Relaxed structures from a DFT study of one H2 molecule in amorphous silicon oxycarbide with 9% C and no H (modelled as Si42C10O64)

They can include metastable forms, forms that only their symmetry keeps from distorting, and reference structures, such as a clean host or a free molecule. Many lattices were held, and may come from another functional. Learned potentials proposed many of the starting structures, and made any amorphous part.

A cell of the film with one added H2 (10 C, 2 H, 64 O and 42 Si atoms), relaxed in r2SCAN+rVV10:
118
Lattice="12.1767 0.158 0.2167 0.1586 11.6059 -0.4266 0.2166 -0.4225 12.1184" pbc="T T T"
Si 0.808 10.442 -0.286
Si 2.37 4.036 0.124
O 7.178 9.505 0.171
Si 4.47 6.003 0.271
C 4.896 7.827 0.519
C 3.711 2.781 0.555
Si 3.103 8.578 0.641
Si 11.928 4.817 0.834
Si 5.443 3.276 0.924
O 3.47 0.128 1.018
O 10.744 5.883 1.015
O 6.438 1.964 1.05
C 11.385 3.035 1.127
C 1.685 7.43 1.109
Si 9.438 2.855 1.221
O 0.527 10.077 1.268
C 8.329 4.487 1.387
Si 7.71 9.876 1.626
C 1.283 4.516 1.681
O 7.568 11.44 1.686
Si 3.144 1.523 1.783
O 3.799 5.733 1.819
O 3.15 9.621 1.883
Si 9.54 5.648 2.019
Si 0.567 8.627 1.985
O 9.259 9.655 2.016
O 1.578 1.724 2.188
O 11.288 8.117 2.231
Si 7.284 1.386 2.346
Si 2.221 6.035 2.275
Si 5.737 7.736 2.296
Si 0.515 2.948 2.386
O 5.699 3.868 2.445
O 8.932 7.07 2.416
O 8.772 2.037 2.486
O 6.39 6.294 2.578
O 6.897 8.844 2.558
Si 6.996 4.788 2.719
Si 9.814 8.371 2.788
O 5.239 10.841 2.982
O 3.932 1.559 3.2
Si 4.064 9.738 3.193
O 10.195 4.905 3.32
O 4.636 8.225 3.412
O 0.948 8.837 3.549
O 6.487 1.496 3.77
O 2.019 6.511 3.852
Si 5.079 0.754 4.017
O 12.208 3.079 4.16
O 7.707 4.547 4.171
O 9.789 8.438 4.397
O 3.157 10.311 4.37
Si 9.269 4.613 4.636
Si 1.135 7.671 4.658
O 9.821 3.23 5.278
O 11.897 7.13 5.264
H 4.361 3.778 5.547
O 9.518 5.931 5.538
Si 10.303 7.362 5.494
Si 3.474 11.399 5.532
O 4.698 0.567 5.595
Si 11.413 2.972 5.579
H 5.102 3.805 5.619
O 2.147 0.904 5.952
O 1.71 8.421 5.994
O 11.754 1.578 6.351
O 11.792 4.137 6.65
O 9.955 8.021 6.908
O 3.345 10.455 6.858
O 0.808 10.892 6.934
Si 0.874 0.87 6.96
Si 1.906 9.665 7.049
Si 11.142 4.531 8.095
O 1.328 1.823 8.198
O 9.59 4.014 8.24
O 11.291 6.136 8.202
Si 10.333 7.424 8.35
O 1.857 9.049 8.536
O 2.356 4.341 8.797
O 7.047 3.341 9.119
O 11.035 8.691 9.059
Si 1.326 3.112 9.219
O 4.958 4.917 9.162
O 9.028 6.889 9.155
O 3.359 6.964 9.212
Si 8.661 3.261 9.342
O 11.987 3.844 9.284
O 9.138 1.708 9.449
Si 3.432 5.34 9.537
Si 2.316 8.123 9.762
O 4.655 2.458 9.958
Si 5.705 3.718 9.974
O 9.881 10.935 10.076
O 6.879 7.849 10.22
O 1.147 7.165 10.393
Si 10.57 9.493 10.381
O 3.61 0.14 10.58
Si 8.417 7.404 10.558
Si 9.889 0.931 10.655
O 11.473 1.3 10.656
O 8.861 3.974 10.783
Si 3.556 1.725 10.922
C 1.811 2.459 10.909
O 5.305 9.816 11.001
O 9.496 8.508 11.088
C 2.666 9.203 11.273
O 11.886 9.708 11.256
Si 3.9 10.565 11.258
O 0.513 4.935 11.361
C 3.181 5.199 11.364
Si 6.116 8.513 11.495
Si 0.368 1.462 11.629
Si 1.577 6.156 11.597
O 8.237 6.275 11.711
C 6.06 4.258 11.788
Si 7.908 4.686 11.906
O 0.964 0.018 12.1
O 9.284 1.48 12.059

A cell of the film with one added H2 (10 C, 2 H, 64 O and 42 Si atoms), relaxed in r2SCAN+rVV10:
118
Lattice="12.1767 0.158 0.2167 0.1586 11.6059 -0.4266 0.2166 -0.4225 12.1184" pbc="T T T"
Si 0.789 10.467 -0.286
Si 2.354 4.062 0.123
O 7.153 9.552 0.166
Si 4.454 6.029 0.27
C 4.88 7.854 0.516
C 3.695 2.805 0.552
Si 3.087 8.605 0.64
Si 11.912 4.843 0.834
Si 5.428 3.3 0.923
O 3.455 0.153 1.015
O 10.727 5.909 1.012
O 6.423 1.987 1.052
C 11.369 3.062 1.127
C 1.669 7.457 1.109
Si 9.422 2.882 1.222
O 0.508 10.103 1.268
C 8.313 4.513 1.383
Si 7.696 9.905 1.622
C 1.268 4.543 1.681
O 7.563 11.469 1.703
Si 3.128 1.548 1.781
O 3.783 5.76 1.818
O 3.136 9.648 1.884
Si 9.524 5.673 2.016
Si 0.551 8.654 1.985
O 9.246 9.674 2.003
O 1.562 1.75 2.185
O 11.273 8.139 2.233
Si 2.205 6.062 2.275
Si 5.722 7.762 2.291
Si 7.269 1.414 2.351
Si 0.5 2.974 2.385
O 5.683 3.894 2.444
O 8.916 7.093 2.417
O 8.756 2.069 2.49
O 6.374 6.32 2.572
O 6.885 8.867 2.551
Si 6.981 4.814 2.715
Si 9.798 8.395 2.785
O 5.227 10.866 2.988
O 3.915 1.581 3.199
Si 4.051 9.763 3.193
O 10.18 4.929 3.317
O 4.624 8.251 3.41
O 0.933 8.866 3.548
O 6.468 1.527 3.772
O 2.003 6.539 3.851
Si 5.062 0.78 4.019
O 12.193 3.104 4.16
O 7.692 4.575 4.167
O 9.771 8.468 4.394
O 3.145 10.335 4.372
Si 9.253 4.641 4.633
Si 1.118 7.699 4.657
O 9.806 3.259 5.275
O 11.88 7.159 5.262
O 9.503 5.96 5.534
Si 10.286 7.392 5.491
Si 3.454 11.426 5.532
O 4.677 0.601 5.598
Si 11.398 3 5.578
O 2.125 0.927 5.949
O 1.692 8.45 5.993
H 7.936 1.628 6.423
O 11.734 1.606 6.352
O 11.776 4.165 6.649
H 7.445 1.307 6.881
O 9.939 8.049 6.906
O 3.325 10.485 6.86
O 0.788 10.919 6.936
Si 0.854 0.897 6.96
Si 1.887 9.693 7.05
Si 11.125 4.557 8.094
O 1.31 1.85 8.197
O 9.574 4.038 8.238
O 11.274 6.163 8.201
Si 10.315 7.45 8.348
O 1.838 9.075 8.536
O 2.34 4.367 8.798
O 7.028 3.366 9.121
O 11.016 8.717 9.06
Si 1.309 3.139 9.219
O 4.942 4.944 9.162
O 9.01 6.915 9.152
O 3.342 6.991 9.213
Si 8.642 3.284 9.338
O 11.971 3.872 9.283
O 9.12 1.733 9.452
Si 3.416 5.367 9.537
Si 2.298 8.149 9.762
O 4.635 2.483 9.952
Si 5.687 3.744 9.973
O 9.863 10.961 10.078
O 6.863 7.875 10.22
O 1.129 7.19 10.393
Si 10.55 9.518 10.382
O 3.589 0.167 10.577
Si 8.4 7.428 10.555
Si 9.872 0.957 10.657
O 11.455 1.328 10.656
O 8.845 4 10.779
Si 3.538 1.751 10.919
C 1.793 2.485 10.909
O 5.281 9.839 10.99
O 9.476 8.533 11.088
C 2.646 9.229 11.273
O 11.867 9.731 11.258
Si 3.88 10.591 11.254
O 0.498 4.961 11.36
C 3.165 5.225 11.364
Si 6.098 8.543 11.492
Si 0.351 1.489 11.628
Si 1.561 6.183 11.597
O 8.218 6.301 11.709
C 6.043 4.282 11.786
Si 7.891 4.711 11.902
O 0.945 0.043 12.099
O 9.267 1.504 12.062

A cell of the film with one added H2 (10 C, 2 H, 64 O and 42 Si atoms), relaxed in r2SCAN+rVV10:
118
Lattice="12.1767 0.158 0.2167 0.1586 11.6059 -0.4266 0.2166 -0.4225 12.1184" pbc="T T T"
Si 0.857 10.423 -0.255
O 0.798 0.422 0.011
Si 2.421 4.016 0.155
O 7.222 9.495 0.198
Si 4.52 5.984 0.303
C 4.946 7.808 0.549
C 3.764 2.76 0.583
Si 3.153 8.56 0.673
Si 11.98 4.798 0.866
O 3.522 0.106 1.044
Si 5.496 3.255 0.954
O 10.795 5.863 1.047
O 6.492 1.944 1.082
C 1.735 7.412 1.142
C 11.437 3.016 1.158
Si 9.491 2.837 1.252
O 0.575 10.059 1.298
C 8.381 4.468 1.417
C 1.336 4.497 1.714
Si 7.761 9.857 1.652
O 7.624 11.422 1.72
Si 3.196 1.501 1.81
O 3.85 5.715 1.852
O 3.201 9.602 1.917
Si 0.617 8.61 2.017
O 9.31 9.632 2.038
Si 9.592 5.628 2.051
O 1.631 1.704 2.217
Si 2.271 6.018 2.31
Si 5.789 7.716 2.324
O 11.339 8.097 2.264
Si 7.337 1.367 2.378
Si 0.569 2.928 2.419
O 8.825 2.019 2.517
O 5.751 3.848 2.477
O 8.983 7.049 2.45
O 6.441 6.274 2.604
O 6.951 8.822 2.584
Si 7.05 4.769 2.749
Si 9.864 8.351 2.818
O 5.295 10.817 3.017
O 3.987 1.531 3.223
Si 4.116 9.716 3.226
O 10.247 4.884 3.352
O 4.69 8.204 3.442
O 0.994 8.827 3.58
O 6.538 1.477 3.801
O 2.064 6.502 3.882
Si 5.132 0.73 4.047
O 12.258 3.057 4.191
O 7.758 4.53 4.201
O 9.837 8.424 4.427
O 3.212 10.289 4.405
H 3.962 4.012 4.501
Si 9.319 4.595 4.668
Si 1.181 7.66 4.69
H 3.567 4.077 5.13
O 9.871 3.214 5.312
O 11.945 7.118 5.297
Si 10.351 7.348 5.524
O 4.746 0.556 5.625
Si 11.464 2.954 5.611
O 9.568 5.916 5.568
Si 3.523 11.383 5.562
O 2.193 0.883 5.979
O 1.759 8.409 6.026
O 11.802 1.561 6.385
O 11.844 4.121 6.68
O 10.001 8.005 6.939
O 3.394 10.444 6.893
Si 0.924 0.854 6.991
O 0.857 10.877 6.97
Si 1.956 9.651 7.083
Si 11.195 4.516 8.125
O 1.382 1.808 8.226
O 11.343 6.121 8.23
O 9.643 3.999 8.271
Si 10.382 7.407 8.379
O 1.907 9.031 8.568
O 2.41 4.324 8.829
O 11.084 8.674 9.09
Si 1.378 3.095 9.25
O 7.099 3.323 9.153
O 5.011 4.901 9.196
O 3.411 6.947 9.246
O 9.08 6.869 9.187
O 12.041 3.829 9.314
Si 8.713 3.245 9.373
O 9.191 1.693 9.48
Si 3.485 5.323 9.57
Si 2.365 8.104 9.794
O 4.706 2.439 9.986
Si 5.757 3.7 10.005
O 9.931 10.919 10.106
O 6.929 7.827 10.25
O 1.197 7.145 10.424
Si 10.618 9.476 10.411
O 3.659 0.122 10.608
Si 8.468 7.385 10.588
Si 9.941 0.914 10.685
O 11.524 1.283 10.686
O 8.914 3.959 10.814
Si 3.607 1.706 10.95
C 1.862 2.441 10.94
O 5.351 9.792 11.022
O 9.544 8.492 11.118
C 2.714 9.184 11.305
O 11.935 9.69 11.287
Si 3.949 10.545 11.283
O 0.565 4.916 11.393
C 3.232 5.18 11.397
Si 6.165 8.493 11.523
Si 1.628 6.138 11.63
Si 0.419 1.444 11.659
O 8.288 6.258 11.744
C 6.111 4.239 11.82
Si 7.96 4.669 11.937
O 9.335 1.463 12.09

A cell of the film with one added H2 (10 C, 2 H, 64 O and 42 Si atoms), relaxed in r2SCAN+rVV10:
118
Lattice="11.4653 -0.0098 0.0348 -0.0104 11.7536 -0.1837 0.0364 -0.1831 11.8966" pbc="T T T"
Si 0.853 6.269 -0.063
Si 11.247 8.872 -0.097
O 1.059 7.879 -0.022
Si 8.112 8.597 0.118
O 3.348 0.637 0.292
Si 2.536 3.958 0.332
Si 5.294 9.472 0.253
O 0.152 10.336 0.411
O 9.244 5.423 0.528
Si 5.562 3.944 0.596
O 1.111 3.338 0.826
Si 8.701 3.956 0.954
C 9.775 8.255 0.957
O 3.903 9.232 1.102
C 6.899 9.501 1.214
Si 9.97 6.469 1.539
C 3.882 3.928 1.594
C 7.864 1.153 1.675
C 0.257 5.884 1.671
C 7.014 4.078 1.782
Si 3.122 0.212 1.852
O 4.106 6.781 1.936
Si 0.345 10.888 1.904
O 11.152 0.595 2.024
Si 0.151 3.963 2.002
Si 7.475 11.169 2.008
C 9.925 3.242 2.126
O 1.931 10.976 2.122
O 9.061 10.807 2.208
O 4.53 11.412 2.204
Si 9.774 1.373 2.373
Si 3.737 8.291 2.415
O 6.781 6.86 2.485
Si 9.618 9.308 2.52
O 2.824 1.551 2.659
Si 6.95 2.471 2.738
Si 6.851 8.455 2.732
Si 3.88 5.399 2.751
O 2.139 8.117 2.863
Si 3.894 2.687 3.034
O 9.337 6.209 3.029
O 11.128 9.781 2.987
Si 6.722 5.37 3.13
Si 1.218 6.727 3.122
O 5.417 2.119 3.185
O 0.823 3.558 3.446
O 8.37 8.721 3.424
C 5.223 8.955 3.542
O 6.709 11.285 3.483
O 5.206 5.018 3.592
Si 5.148 10.788 3.56
Si 9.422 3.144 3.947
O 9.878 1.559 4.049
C 2.475 5.681 3.973
O 7.797 2.904 4.077
O 0.028 6.789 4.271
O 3.248 3.167 4.475
Si 10.068 6.017 4.479
Si 1.874 4.056 4.574
O 7.409 5.436 4.604
O 10.015 4.395 4.802
O 4.16 11.228 4.772
O 4.585 6.977 5.129
Si 5.476 8.282 5.24
Si 3.072 6.601 5.456
O 9.322 6.746 5.7
O 6.943 7.793 5.71
Si 7.742 6.393 5.861
O 2.146 7.904 5.873
O 1.127 4.097 6.031
Si 4.13 10.655 6.294
O 4.963 9.273 6.389
O 3.372 5.756 6.821
O 2.666 10.299 6.889
O 7.497 5.608 7.237
Si 1.979 8.852 7.214
O 5.009 -0.033 7.275
Si 0.89 4.454 7.603
O 0.461 9.169 7.689
O 1.248 6 8.032
O 10.829 4.539 8.198
Si 2.822 6.359 8.23
O 2.836 7.981 8.348
O 1.903 3.49 8.446
O 10.289 7.295 8.496
O 9.476 10.044 8.603
Si 5.792 0.056 8.658
O 6.624 1.436 8.68
Si 10.652 8.869 8.71
O 4.572 3.07 8.845
Si 7.459 5.351 8.829
O 6.864 10.629 8.773
O 7.008 3.874 9.25
Si 10.424 5.813 9.202
Si 3.223 3.772 9.357
O 3.454 5.411 9.372
O 6.363 6.397 9.411
Si 6 2.67 9.53
O 8.884 5.513 9.559
Si 8.254 10.525 9.628
O 4.559 0.22 9.721
O 11.07 8.948 10.248
H 2.597 9.552 10.369
H 2.449 10.282 10.372
O 11.356 5.793 10.574
O 8.297 0.163 10.742
O 8.244 9.274 10.651
O 3.016 3.101 10.823
Si 6.076 6.596 10.99
O 5.232 7.986 11.144
Si 4.764 0.479 11.31
C 5.91 2.065 11.372
O 5.433 10.776 11.502
O 8.629 2.76 11.553
O 5.539 5.15 11.568
Si 7.724 1.394 11.723
O 2.299 5.322 11.749
O 7.487 6.97 11.696

A cell of the film with one added H2 (10 C, 2 H, 64 O and 42 Si atoms), relaxed in r2SCAN+rVV10:
118
Lattice="11.4653 -0.0098 0.0348 -0.0104 11.7536 -0.1837 0.0364 -0.1831 11.8966" pbc="T T T"
Si 0.862 6.26 -0.064
Si 11.262 8.865 -0.097
O 1.071 7.869 -0.025
Si 8.122 8.588 0.117
O 3.345 0.605 0.286
Si 2.543 3.949 0.332
Si 5.302 9.46 0.253
O 0.183 10.323 0.415
O 9.251 5.414 0.528
Si 5.568 3.934 0.597
O 1.119 3.329 0.826
Si 8.707 3.947 0.953
C 9.786 8.248 0.955
O 3.908 9.225 1.1
C 6.907 9.492 1.213
Si 9.979 6.461 1.538
C 3.889 3.922 1.595
C 7.87 1.144 1.675
C 0.266 5.876 1.671
C 7.021 4.068 1.783
Si 3.13 0.2 1.853
O 4.113 6.774 1.937
Si 0.357 10.878 1.91
O 11.159 0.583 2.02
Si 0.159 3.955 2.001
Si 7.483 11.16 2.008
C 9.933 3.232 2.124
O 1.941 10.969 2.142
O 9.069 10.799 2.205
O 4.542 11.406 2.203
Si 9.783 1.363 2.37
Si 3.744 8.284 2.414
O 6.788 6.851 2.485
Si 9.626 9.3 2.519
O 2.835 1.545 2.649
Si 6.958 2.462 2.739
Si 6.859 8.446 2.731
Si 3.888 5.393 2.752
O 2.146 8.109 2.863
Si 3.903 2.68 3.033
O 9.345 6.202 3.028
O 11.134 9.772 2.989
Si 6.729 5.361 3.13
Si 1.225 6.718 3.123
O 5.425 2.112 3.187
O 0.83 3.55 3.446
O 8.378 8.712 3.423
C 5.231 8.948 3.54
O 6.718 11.277 3.483
O 5.213 5.009 3.592
Si 5.158 10.78 3.558
Si 9.431 3.134 3.945
O 9.888 1.549 4.046
C 2.483 5.674 3.976
O 7.806 2.893 4.077
O 0.035 6.781 4.272
O 3.254 3.157 4.474
Si 10.075 6.008 4.479
Si 1.882 4.048 4.574
O 7.417 5.425 4.603
O 10.023 4.385 4.8
O 4.168 11.221 4.77
O 4.592 6.969 5.122
Si 5.483 8.273 5.239
Si 3.08 6.597 5.459
O 9.328 6.735 5.701
O 6.949 7.783 5.71
Si 7.748 6.383 5.861
O 2.155 7.901 5.875
O 1.137 4.093 6.032
Si 4.137 10.647 6.291
O 4.967 9.263 6.387
O 3.384 5.762 6.83
O 2.672 10.297 6.889
O 7.503 5.596 7.236
Si 1.984 8.85 7.215
O 5.021 -0.043 7.27
Si 0.899 4.453 7.604
O 0.464 9.167 7.682
O 1.257 5.999 8.033
O 10.838 4.538 8.196
Si 2.828 6.363 8.238
O 1.911 3.488 8.447
O 2.834 7.987 8.36
O 10.297 7.293 8.505
O 9.485 10.042 8.604
Si 5.798 0.044 8.657
O 6.626 1.427 8.683
Si 10.662 8.869 8.712
O 4.578 3.067 8.844
Si 7.466 5.34 8.828
O 6.872 10.62 8.772
Si 10.431 5.808 9.203
O 7.015 3.864 9.252
Si 3.23 3.769 9.359
O 3.459 5.409 9.376
O 6.371 6.386 9.411
H 1.133 0.136 9.46
Si 6.004 2.662 9.531
O 8.891 5.504 9.557
Si 8.261 10.519 9.629
O 4.56 0.2 9.717
H 1.051 -0.042 10.18
O 11.089 8.952 10.249
O 11.363 5.784 10.575
O 8.303 0.155 10.742
O 8.254 9.266 10.65
O 3.026 3.094 10.824
Si 6.086 6.585 10.991
O 5.241 7.974 11.147
Si 4.762 0.461 11.306
C 5.911 2.051 11.372
O 5.439 10.762 11.497
O 8.63 2.752 11.552
O 5.549 5.139 11.569
Si 7.727 1.385 11.723
O 2.307 5.313 11.75
O 7.498 6.961 11.694

A cell of the film with one added H2 (10 C, 2 H, 64 O and 42 Si atoms), relaxed in r2SCAN+rVV10:
118
Lattice="11.4653 -0.0098 0.0348 -0.0104 11.7536 -0.1837 0.0364 -0.1831 11.8966" pbc="T T T"
Si 0.858 6.268 -0.06
Si 11.257 8.874 -0.093
O 1.065 7.877 -0.021
Si 8.118 8.594 0.12
O 3.341 0.607 0.284
Si 2.539 3.957 0.335
Si 5.298 9.466 0.255
O 0.173 10.332 0.424
O 9.247 5.42 0.531
Si 5.563 3.941 0.598
O 1.115 3.337 0.829
Si 8.703 3.953 0.955
C 9.782 8.255 0.958
O 3.905 9.23 1.103
C 6.903 9.498 1.216
Si 9.975 6.468 1.541
C 3.886 3.929 1.597
C 7.866 1.149 1.677
C 0.261 5.883 1.674
C 7.017 4.075 1.784
Si 3.125 0.204 1.851
O 4.109 6.78 1.94
Si 0.353 10.885 1.919
O 11.155 0.59 2.033
Si 0.154 3.961 2.004
Si 7.478 11.166 2.011
C 9.927 3.238 2.127
O 1.938 10.972 2.141
O 9.065 10.805 2.21
O 4.537 11.412 2.204
Si 9.777 1.37 2.374
Si 3.74 8.29 2.417
O 6.784 6.857 2.487
Si 9.622 9.306 2.522
O 2.831 1.552 2.644
Si 6.953 2.469 2.74
Si 6.854 8.452 2.734
Si 3.883 5.398 2.755
O 2.142 8.114 2.867
Si 3.897 2.686 3.032
O 9.341 6.209 3.031
O 11.129 9.778 2.997
Si 6.724 5.367 3.132
Si 1.221 6.723 3.127
O 5.419 2.117 3.187
O 0.823 3.555 3.449
O 8.374 8.718 3.426
C 5.226 8.954 3.543
O 6.713 11.283 3.486
O 5.209 5.015 3.595
Si 5.152 10.786 3.56
Si 9.423 3.143 3.947
C 2.478 5.677 3.979
O 9.876 1.558 4.052
O 7.798 2.902 4.079
O 0.031 6.787 4.275
O 3.249 3.159 4.473
Si 10.071 6.016 4.482
Si 1.877 4.05 4.576
O 7.413 5.433 4.605
O 10.017 4.393 4.803
O 4.161 11.226 4.772
H 0.674 0.787 5.011
H 1.401 0.62 5.055
O 4.586 6.975 5.125
Si 5.478 8.279 5.241
Si 3.074 6.601 5.462
O 9.324 6.743 5.704
O 6.943 7.788 5.713
Si 7.743 6.389 5.864
O 2.149 7.905 5.877
O 1.132 4.099 6.035
Si 4.132 10.653 6.294
O 4.964 9.27 6.39
O 3.379 5.767 6.832
O 2.669 10.3 6.892
O 7.5 5.601 7.238
Si 1.979 8.855 7.216
O 5.017 -0.036 7.271
Si 0.895 4.458 7.607
O 0.46 9.173 7.686
O 1.252 6.005 8.036
O 10.834 4.543 8.199
Si 2.823 6.369 8.241
O 2.83 7.992 8.361
O 1.907 3.494 8.45
O 10.293 7.299 8.51
O 9.48 10.046 8.607
Si 5.794 0.05 8.658
O 6.622 1.433 8.684
Si 10.658 8.874 8.716
O 4.574 3.073 8.847
Si 7.462 5.346 8.831
O 6.867 10.625 8.773
Si 10.428 5.813 9.206
O 7.011 3.869 9.254
Si 3.226 3.776 9.362
O 3.455 5.416 9.379
O 6.368 6.393 9.413
Si 6 2.667 9.534
O 8.887 5.509 9.56
Si 8.256 10.524 9.631
O 4.556 0.205 9.718
O 11.087 8.965 10.252
O 11.359 5.789 10.579
O 8.298 0.161 10.745
O 8.249 9.272 10.653
O 3.02 3.102 10.827
Si 6.082 6.591 10.993
O 5.237 7.98 11.149
Si 4.76 0.466 11.307
C 5.907 2.057 11.374
O 5.437 10.767 11.499
O 8.627 2.758 11.555
O 5.544 5.145 11.57
Si 7.722 1.39 11.725
O 7.494 6.967 11.697
O 2.303 5.321 11.753

A cell of the film with one added H2 (10 C, 2 H, 64 O and 42 Si atoms), relaxed in r2SCAN+rVV10:
118
Lattice="11.4653 -0.0098 0.0348 -0.0104 11.7536 -0.1837 0.0364 -0.1831 11.8966" pbc="T T T"
Si 0.852 6.263 -0.059
Si 11.25 8.868 -0.093
O 1.06 7.872 -0.019
Si 8.112 8.588 0.121
O 3.334 0.608 0.286
Si 2.533 3.953 0.336
Si 5.291 9.461 0.255
O 0.166 10.327 0.42
O 9.243 5.416 0.532
Si 5.558 3.936 0.599
O 1.108 3.334 0.829
Si 8.697 3.95 0.956
C 9.776 8.25 0.96
O 3.898 9.225 1.103
C 6.896 9.493 1.215
Si 9.969 6.463 1.542
C 3.879 3.925 1.598
C 7.86 1.147 1.675
C 0.255 5.879 1.675
C 7.011 4.071 1.785
Si 3.115 0.203 1.852
O 4.102 6.777 1.941
Si 0.344 10.881 1.914
O 11.147 0.586 2.027
Si 0.148 3.958 2.005
Si 7.472 11.162 2.004
C 9.922 3.234 2.128
O 1.928 10.971 2.143
O 9.057 10.801 2.211
O 4.526 11.408 2.204
Si 9.77 1.365 2.373
Si 3.734 8.286 2.419
O 6.777 6.853 2.488
Si 9.615 9.302 2.524
O 2.821 1.549 2.648
Si 6.947 2.464 2.74
Si 6.848 8.448 2.734
Si 3.878 5.395 2.756
O 2.136 8.111 2.867
Si 3.891 2.682 3.034
O 9.335 6.203 3.032
O 11.121 9.777 2.996
Si 6.718 5.363 3.133
Si 1.215 6.72 3.127
O 5.413 2.113 3.186
O 0.819 3.553 3.45
O 8.366 8.715 3.427
C 5.222 8.952 3.544
O 6.702 11.288 3.474
O 5.203 5.01 3.596
Si 5.145 10.784 3.559
Si 9.418 3.136 3.949
C 2.473 5.676 3.979
O 9.871 1.55 4.051
O 7.793 2.893 4.08
O 0.025 6.783 4.276
O 3.243 3.157 4.475
Si 10.065 6.01 4.483
Si 1.872 4.05 4.577
O 7.406 5.427 4.606
O 10.011 4.387 4.804
O 4.158 11.225 4.773
O 4.581 6.973 5.125
Si 5.474 8.277 5.242
Si 3.07 6.599 5.463
O 9.318 6.738 5.705
O 6.938 7.783 5.715
H 8.112 11.122 5.711
Si 7.738 6.383 5.864
O 2.144 7.902 5.879
O 1.128 4.096 6.036
H 8.194 10.558 6.193
Si 4.128 10.65 6.294
O 4.958 9.266 6.391
O 3.376 5.765 6.833
O 2.664 10.297 6.892
O 7.494 5.596 7.239
Si 1.975 8.852 7.218
O 5.011 -0.04 7.273
Si 0.891 4.455 7.607
O 0.455 9.169 7.687
O 1.248 6.001 8.038
O 10.83 4.538 8.2
Si 2.82 6.366 8.242
O 2.825 7.989 8.363
O 1.903 3.491 8.451
O 10.288 7.293 8.508
O 9.473 10.039 8.608
Si 5.789 0.045 8.659
O 6.618 1.427 8.686
Si 10.652 8.868 8.716
O 4.57 3.069 8.847
Si 7.457 5.34 8.831
O 6.859 10.618 8.781
Si 10.422 5.808 9.207
O 7.007 3.863 9.254
Si 3.222 3.773 9.362
O 3.451 5.413 9.38
O 6.362 6.387 9.414
Si 5.995 2.662 9.534
O 8.882 5.504 9.56
Si 8.251 10.519 9.634
O 4.551 0.202 9.72
O 11.081 8.955 10.252
O 11.353 5.785 10.579
O 8.294 0.157 10.745
O 8.246 9.267 10.656
O 3.016 3.099 10.827
Si 6.076 6.586 10.993
O 5.231 7.975 11.148
Si 4.753 0.463 11.308
C 5.902 2.053 11.374
O 5.429 10.763 11.501
O 8.622 2.755 11.554
O 5.538 5.141 11.57
Si 7.718 1.388 11.724
O 7.487 6.962 11.697
O 2.297 5.317 11.753

A cell of the film with one added H2 (10 C, 2 H, 64 O and 42 Si atoms), relaxed in r2SCAN+rVV10:
118
Lattice="11.4653 -0.0098 0.0348 -0.0104 11.7536 -0.1837 0.0364 -0.1831 11.8966" pbc="T T T"
Si 0.829 6.251 -0.054
Si 11.227 8.855 -0.09
O 1.037 7.86 -0.015
Si 8.088 8.576 0.125
O 3.312 0.591 0.292
Si 2.509 3.94 0.344
Si 5.269 9.447 0.262
O 0.143 10.315 0.423
O 9.219 5.403 0.536
Si 5.534 3.923 0.606
O 1.085 3.32 0.837
Si 8.674 3.936 0.962
C 9.752 8.236 0.962
O 3.876 9.211 1.109
C 6.874 9.48 1.222
Si 9.946 6.45 1.546
C 3.856 3.91 1.605
C 7.838 1.132 1.683
C 0.232 5.866 1.68
C 6.988 4.057 1.791
Si 3.095 0.186 1.858
O 4.082 6.762 1.948
Si 0.322 10.867 1.918
O 11.126 0.572 2.032
Si 0.124 3.946 2.011
Si 7.45 11.149 2.016
C 9.899 3.221 2.132
O 1.907 10.954 2.146
O 9.036 10.787 2.214
O 4.508 11.393 2.21
Si 9.75 1.353 2.38
Si 3.712 8.272 2.424
O 6.755 6.839 2.494
Si 9.593 9.288 2.526
O 2.8 1.532 2.654
Si 6.925 2.451 2.745
Si 6.826 8.434 2.74
Si 3.855 5.38 2.763
O 2.114 8.097 2.873
Si 3.868 2.666 3.04
O 9.312 6.191 3.037
O 11.101 9.76 2.998
Si 6.696 5.349 3.139
Si 1.193 6.707 3.132
O 5.391 2.099 3.192
O 8.346 8.7 3.431
O 0.792 3.541 3.456
C 5.198 8.937 3.55
O 6.684 11.266 3.491
O 5.181 4.995 3.603
Si 5.124 10.769 3.566
Si 9.398 3.124 3.953
C 2.45 5.662 3.985
O 9.855 1.54 4.056
O 7.774 2.884 4.081
O 11.469 6.76 4.316
O 3.216 3.142 4.478
Si 10.043 5.998 4.487
Si 1.847 4.036 4.582
O 7.382 5.416 4.615
O 9.988 4.375 4.809
O 4.135 11.211 4.778
O 4.561 6.957 5.131
Si 5.45 8.263 5.247
Si 3.049 6.584 5.469
O 9.297 6.729 5.708
O 6.917 7.775 5.719
Si 7.717 6.376 5.87
O 2.124 7.889 5.883
H 5.701 3.506 6.049
O 1.103 4.08 6.041
H 5.733 2.809 6.309
Si 4.102 10.637 6.299
O 4.933 9.253 6.396
O 3.354 5.751 6.84
O 2.638 10.284 6.897
O 7.475 5.591 7.246
Si 1.951 8.838 7.222
O 4.987 -0.053 7.278
Si 0.865 4.44 7.612
O 0.431 9.154 7.69
O 1.223 5.987 8.037
O 10.804 4.525 8.205
Si 2.794 6.351 8.247
O 2.8 7.975 8.368
O 1.877 3.477 8.457
O 10.262 7.279 8.512
O 9.45 10.028 8.612
Si 5.763 0.032 8.666
O 6.59 1.415 8.691
Si 10.627 8.854 8.719
Si 7.433 5.328 8.837
O 6.838 10.608 8.78
O 4.542 3.055 8.865
Si 10.398 5.795 9.212
O 6.982 3.851 9.258
Si 3.193 3.759 9.372
O 3.422 5.399 9.388
O 6.337 6.374 9.42
Si 5.971 2.651 9.542
O 8.858 5.491 9.569
Si 8.227 10.506 9.637
O 4.526 0.187 9.726
O 11.058 8.94 10.255
O 11.331 5.773 10.584
O 8.269 0.144 10.75
O 8.22 9.254 10.659
O 2.985 3.084 10.836
Si 6.052 6.573 10.999
O 5.207 7.962 11.155
Si 4.731 0.449 11.315
C 5.879 2.039 11.382
O 5.407 10.749 11.506
O 8.598 2.741 11.56
O 5.514 5.127 11.577
Si 7.694 1.373 11.732
O 7.463 6.949 11.703
O 2.275 5.305 11.763
